Relaxed surfaces of NiRh3 (I4/mmm)

Miller indices refer to the conventional cell with roughly a = 3.7 Å, c = 7.5 Å. A slab's termination, or an adsorbate's site, needn't be the most stable one. Unless it was free, the lattice is the bulk crystal's, which may come from another functional.

A (112) slab (4 Ni and 12 Rh atoms, net moment 5.9 μB), relaxed in RPBE:
16
Lattice="4.649 0 0 0 5.3623 0 0 0 20.911" pbc="T T F"
Ni 4.638 0 7.218
Rh 2.321 1.329 7.2
Rh 4.616 2.681 7.243
Rh 2.321 4.034 7.2
Rh 3.108 0 9.372
Rh 0.781 1.333 9.37
Ni 3.088 2.681 9.375
Rh 0.781 4.03 9.37
Ni 1.571 0 11.536
Rh 3.878 1.349 11.541
Rh 1.551 2.681 11.539
Rh 3.878 4.014 11.541
Rh 0.044 0 13.668
Rh 2.338 1.352 13.711
Ni 0.021 2.681 13.693
Rh 2.338 4.01 13.711

A (112) slab with N added as an adsorbate (1 N, 8 Ni and 24 Rh atoms, net moment 12.5 μB), relaxed in RPBE with the first 16 atoms held:
33
Lattice="4.649 5.3623 0 -4.649 5.3623 0 0 0 20.911" pbc="T T F"
Rh -0.033 2.681 5.993
Rh -2.328 4.034 5.95
Rh 2.321 4.034 5.95
Ni -0.011 5.362 5.968
Ni 4.638 5.362 5.968
Rh -2.328 6.691 5.95
Rh 2.321 6.691 5.95
Rh -0.033 8.043 5.993
Rh 0.781 1.333 8.12
Ni -1.561 2.681 8.125
Rh 0.781 4.03 8.12
Rh -1.541 5.362 8.122
Rh 3.108 5.362 8.122
Rh 0.781 6.695 8.12
Ni -1.561 8.043 8.125
Rh 0.781 9.392 8.12
Rh -0.774 1.336 10.297
Rh 1.556 2.69 10.292
Rh -0.763 4.017 10.291
Ni -3.071 5.362 10.282
Ni 1.56 5.362 10.261
Rh -0.763 6.708 10.291
Rh 1.556 8.035 10.292
Rh -0.774 9.388 10.297
Ni -0.002 2.64 12.429
Rh -4.553 5.362 12.407
Ni -0.002 8.084 12.429
Rh -2.31 4.019 12.47
Rh 2.365 3.96 12.544
Rh -0.01 5.362 12.517
Rh -2.31 6.706 12.47
Rh 2.365 6.764 12.544
N 1.577 5.362 13.554

A (112) slab with O added as an adsorbate (8 Ni, 1 O and 24 Rh atoms, net moment 11 μB), relaxed in RPBE with the first 16 atoms held:
33
Lattice="4.649 5.3623 0 -4.649 5.3623 0 0 0 20.911" pbc="T T F"
Rh -0.033 2.681 5.993
Rh -2.328 4.034 5.95
Rh 2.321 4.034 5.95
Ni -0.011 5.362 5.968
Ni 4.638 5.362 5.968
Rh -2.328 6.691 5.95
Rh 2.321 6.691 5.95
Rh -0.033 8.043 5.993
Rh 0.781 1.333 8.12
Ni -1.561 2.681 8.125
Rh 0.781 4.03 8.12
Rh -1.541 5.362 8.122
Rh 3.108 5.362 8.122
Rh 0.781 6.695 8.12
Ni -1.561 8.043 8.125
Rh 0.781 9.392 8.12
Rh -0.771 1.348 10.284
Rh 1.562 2.681 10.282
Rh -0.771 4.014 10.284
Ni -3.071 5.374 10.291
Ni 1.577 5.351 10.291
Rh -0.769 6.706 10.281
Rh 1.542 8.043 10.302
Rh -0.769 9.381 10.281
Ni -0.027 2.681 12.432
Rh -2.302 4.026 12.445
Rh 0.093 5.299 12.405
Rh -4.556 5.426 12.405
Rh 2.347 6.698 12.445
Rh 2.364 4.037 12.533
Rh -2.285 6.688 12.533
Ni 0.069 8.043 12.534
O -1.386 8.043 13.681

A (112) slab with O added as an adsorbate (8 Ni, 1 O and 24 Rh atoms, net moment 12.2 μB), relaxed in RPBE with the first 16 atoms held:
33
Lattice="4.649 5.3623 0 -4.649 5.3623 0 0 0 20.911" pbc="T T F"
Rh -0.033 2.681 5.993
Rh -2.328 4.034 5.95
Rh 2.321 4.034 5.95
Ni -0.011 5.362 5.968
Ni 4.638 5.362 5.968
Rh -2.328 6.691 5.95
Rh 2.321 6.691 5.95
Rh -0.033 8.043 5.993
Rh 0.781 1.333 8.12
Ni -1.561 2.681 8.125
Rh 0.781 4.03 8.12
Rh -1.541 5.362 8.122
Rh 3.108 5.362 8.122
Rh 0.781 6.695 8.12
Ni -1.561 8.043 8.125
Rh 0.781 9.392 8.12
Rh -0.771 1.337 10.301
Rh 1.559 2.687 10.295
Rh -0.76 4.022 10.288
Ni -3.072 5.362 10.278
Ni 1.562 5.362 10.258
Rh -0.76 6.703 10.288
Rh 1.559 8.037 10.295
Rh -0.771 9.387 10.301
Ni -0.003 2.644 12.426
Rh -4.552 5.362 12.406
Ni -0.003 8.081 12.426
Rh -2.294 4.015 12.459
Rh 2.358 3.964 12.539
Rh 0.013 5.362 12.498
Rh -2.294 6.71 12.459
Rh 2.358 6.76 12.539
O 1.585 5.362 13.72
